Relaxed crystal structures

Rb2AgGdCl6 (Fm-3m), relaxed in r2SCAN+rVV10:
{"group": "Fm-3m", "cell": {"a": 10.606}, "sites": [["Rb", "8c", 0.25, 0.25, 0.25], ["Ag", "4a", 0, 0, 0], ["Gd", "4b", 0.5, 0.5, 0.5], ["Cl", "24e", 0.2515, 0, 0]]}

Rb2NaGdCl6 (P21/c), relaxed in r2SCAN+rVV10:
{"group": "P2_1/n", "cell": {"a": 7.342, "b": 7.558, "c": 10.545, "beta": 90.38}, "sites": [["Gd", "2a", 0, 0, 0], ["Na", "2d", 0, 0, 0.5], ["Rb", "4e", 0.5158, 0.9443, 0.2495], ["Cl", "4e", 0.0717, 0.011, 0.2469], ["Cl", "4e", 0.7071, 0.2005, 0.0372], ["Cl", "4e", 0.1987, 0.2903, 0.9643]]}

Rb3GdCl6 (P21/c), relaxed in r2SCAN+rVV10:
{"group": "P2_1/n", "cell": {"a": 7.522, "b": 8.212, "c": 10.825, "beta": 92.54}, "sites": [["Gd", "2a", 0, 0, 0], ["Rb", "2d", 0, 0, 0.5], ["Rb", "4e", 0.5326, 0.9202, 0.2449], ["Cl", "4e", 0.1293, 0.0556, 0.229], ["Cl", "4e", 0.7096, 0.1699, 0.0505], ["Cl", "4e", 0.159, 0.274, 0.9269]]}

Cs2RbGdCl6 (P21/c), relaxed in r2SCAN+rVV10:
{"group": "P2_1/n", "cell": {"a": 7.688, "b": 8.235, "c": 11.287, "beta": 90.56}, "sites": [["Gd", "2a", 0, 0, 0], ["Rb", "2d", 0, 0, 0.5], ["Cs", "4e", 0.5231, 0.9326, 0.2511], ["Cl", "4e", 0.0825, 0.0229, 0.2289], ["Cl", "4e", 0.7127, 0.1733, 0.0384], ["Cl", "4e", 0.1706, 0.2759, 0.9556]]}

Rb2LiGdCl6 (Fm-3m), relaxed in r2SCAN:
{"group": "Fm-3m", "cell": {"a": 10.403}, "sites": [["Rb", "8c", 0.25, 0.25, 0.25], ["Li", "4a", 0, 0, 0], ["Gd", "4b", 0.5, 0.5, 0.5], ["Cl", "24e", 0.2453, 0, 0]]}

Rb2GdCl5 (Cmcm), relaxed in r2SCAN+rVV10:
{"group": "Cmcm", "cell": {"a": 13.892, "b": 8.114, "c": 8.763}, "sites": [["Rb", "8e", 0.1612, 0, 0], ["Gd", "4c", 0, 0.4105, 0.25], ["Cl", "4c", 0, 0.0759, 0.25], ["Cl", "8f", 0, 0.3154, 0.5604], ["Cl", "8g", 0.1902, 0.356, 0.25]]}

Rb3GdCl6 (R-3c), relaxed in r2SCAN+rVV10:
{"group": "R-3c", "cell": {"a": 12.562, "c": 14.902}, "sites": [["Gd", "6b", 0, 0, 0], ["Rb", "18e", 0.3668, 0, 0.25], ["Cl", "36f", 0.1861, 0.0256, 0.1016]]}
